Relaxed structures: amorphous Zr92La8 oxide

A learned potential made each cell by melting and quenching, and DFT then relaxed it at 0 K.

A cell of the glass, with its volume free (La2O65Zr31), relaxed in r2SCAN+rVV10:
98
Lattice="10.6919 0 0 0 10.6919 0 0 0 10.6919" pbc="T T T"
O 4.394 1.961 0.197
O 1.866 1.945 0.252
Zr 0.268 0.521 0.569
O 5.103 4.876 0.657
Zr 9.198 5.373 0.735
Zr 0.624 8.131 0.742
O 1.732 9.954 1.06
Zr 3.681 0.202 1.307
Zr 3.516 3.449 1.305
Zr 7.354 10.027 1.423
O 7.576 6.568 1.469
O 8.117 3.713 1.573
O 9.781 9.659 1.587
O 5.737 0.358 1.841
O 5.157 7.211 1.799
O 10.652 4.375 1.867
O 10.152 6.879 2.006
O 1.99 7.166 1.957
O 10.605 1.429 2.408
O 3.087 1.751 2.541
O 5.477 3.277 2.532
Zr 6.043 5.338 2.489
O 8.092 1.123 2.807
Zr 9.408 2.959 2.94
O 2.752 4.559 2.893
O 3.469 9.72 2.934
Zr 1.06 5.792 3.202
O 7.842 9.133 3.202
Zr 3.954 7.837 3.294
Zr 8.648 7.294 3.386
Zr 9.753 10.468 3.498
O 7.759 5.365 3.676
Zr 6.316 1.885 3.825
O 4.863 5.906 4.095
Zr 2.757 0.798 4.328
O 0.991 10.501 4.298
O 4.855 0.655 4.381
O 10.161 6.185 4.428
O 2.219 7.366 4.4
O 10.474 3.666 4.541
O 10.062 8.636 4.488
O 8.103 2.904 4.719
Zr 3.595 4.388 4.807
O 5.06 8.537 4.911
O 5.276 3.241 5.067
O 2.456 2.576 5.227
O 8.831 0.118 5.272
O 1.782 5.048 5.386
Zr 8.834 5.007 5.402
O 7.929 7.264 5.384
Zr 1.437 8.757 5.519
O 3.012 9.99 5.76
O 6.64 1.289 6.095
Zr 5.155 10.282 6.111
Zr 8.772 8.985 6.163
Zr 0.94 3.454 6.327
La 5.759 6.959 6.546
Zr 8.634 1.811 6.583
O 7.065 4.864 6.629
O 0.03 1.476 6.65
O 4.198 4.901 6.792
O 6.919 9.32 6.835
O 4.23 1.399 7.013
Zr 5.669 2.979 7.037
O 9.579 3.736 6.953
O 10.606 8.875 7.129
O 9.533 6.239 7.268
O 2.137 7.752 7.285
O 4.829 9.081 7.833
O 8.72 0.012 7.868
Zr 0.142 0.087 8.2
O 2.085 2.761 8.191
O 7.494 2.886 8.165
O 1.326 5.097 8.181
Zr 8.248 4.986 8.347
Zr 0.422 6.963 8.325
O 2.174 10.551 8.327
O 7.086 6.861 8.571
Zr 3.405 5.008 8.697
O 4.699 3.405 8.831
Zr 3.158 8.736 8.844
O 5.802 0.886 8.87
Zr 3.631 1.337 8.924
Zr 6.958 10.054 8.915
O 4.381 6.719 9.174
O 10.477 1.601 9.55
Zr 0.898 3.365 9.727
O 9.782 4.293 9.744
O 1.82 7.556 9.854
O 10.684 9.649 9.872
O 10.046 6.895 10.108
O 3.892 10.184 10.117
O 7.375 5 10.173
Zr 6.132 6.704 10.397
O 7.897 0.447 10.521
O 2.499 4.443 10.506
La 6.67 2.595 10.567
O 6.649 8.792 10.555
